Relaxed surfaces of KAs2Zr8Ga2Si4 (Cmmm)

Miller indices refer to the conventional cell with roughly a = 3.8 Å, b = 47.5 Å, c = 3.8 Å. A slab's termination, or an adsorbate's site, needn't be the most stable one. Unless it was free, the lattice is the bulk crystal's, which may come from another functional.

A (010) slab with K beyond the crystal's formula (2 As, 2 Ga, 2 K, 4 Si and 8 Zr atoms), relaxed in r2SCAN:
18
Lattice="3.7655 0 0 0 3.7597 0 0 0 39.485" pbc="T T F"
K 0 0 7.848
As 1.883 1.88 10.29
Zr 0 0 11.2
Zr 1.883 1.88 13.181
Ga 0 0 13.931
Si 1.883 0 15.512
Zr 0 1.88 16.222
Zr 1.883 0 18.288
Si 0 1.88 18.968
Si 1.883 1.88 20.517
Zr 0 0 21.197
Zr 1.883 1.88 23.263
Si 0 0 23.974
Ga 1.883 0 25.554
Zr 0 1.88 26.304
Zr 1.883 0 28.285
As 0 1.88 29.195
K 1.883 0 31.637

A (010) slab (4 As, 4 Ga, 2 K, 8 Si and 16 Zr atoms), relaxed in r2SCAN:
34
Lattice="5.3211 0 0 -0.0082 5.3211 0 0 0 39.485" pbc="T T F"
K -0.004 5.317 7.995
As -0.003 2.661 10.346
As 2.652 5.32 10.346
Zr 2.657 2.66 11.13
Zr 0 0 11.226
Zr 2.66 0 13.203
Zr -0.004 2.661 13.203
Ga 0 0 13.938
Ga 2.657 2.66 13.898
Si 3.984 1.335 15.512
Si 1.329 3.986 15.512
Zr 1.327 1.329 16.22
Zr 3.986 3.992 16.22
Zr 3.989 1.33 18.287
Zr 1.324 3.991 18.288
Si 1.328 1.33 18.966
Si 3.985 3.991 18.966
Si 2.66 0 20.519
Si -0.004 2.661 20.519
Zr 0 0 21.198
Zr 2.657 2.66 21.197
Zr 2.661 0.001 23.265
Zr 5.316 2.66 23.265
Si 2.652 2.665 23.973
Si -0.003 5.316 23.973
Ga 3.989 1.33 25.547
Ga 1.324 3.991 25.587
Zr 1.328 1.33 26.282
Zr 3.984 3.991 26.282
Zr 3.989 1.33 28.259
Zr 1.323 3.991 28.355
As 1.328 1.331 29.139
As 3.984 3.991 29.139
K 3.985 1.334 31.49
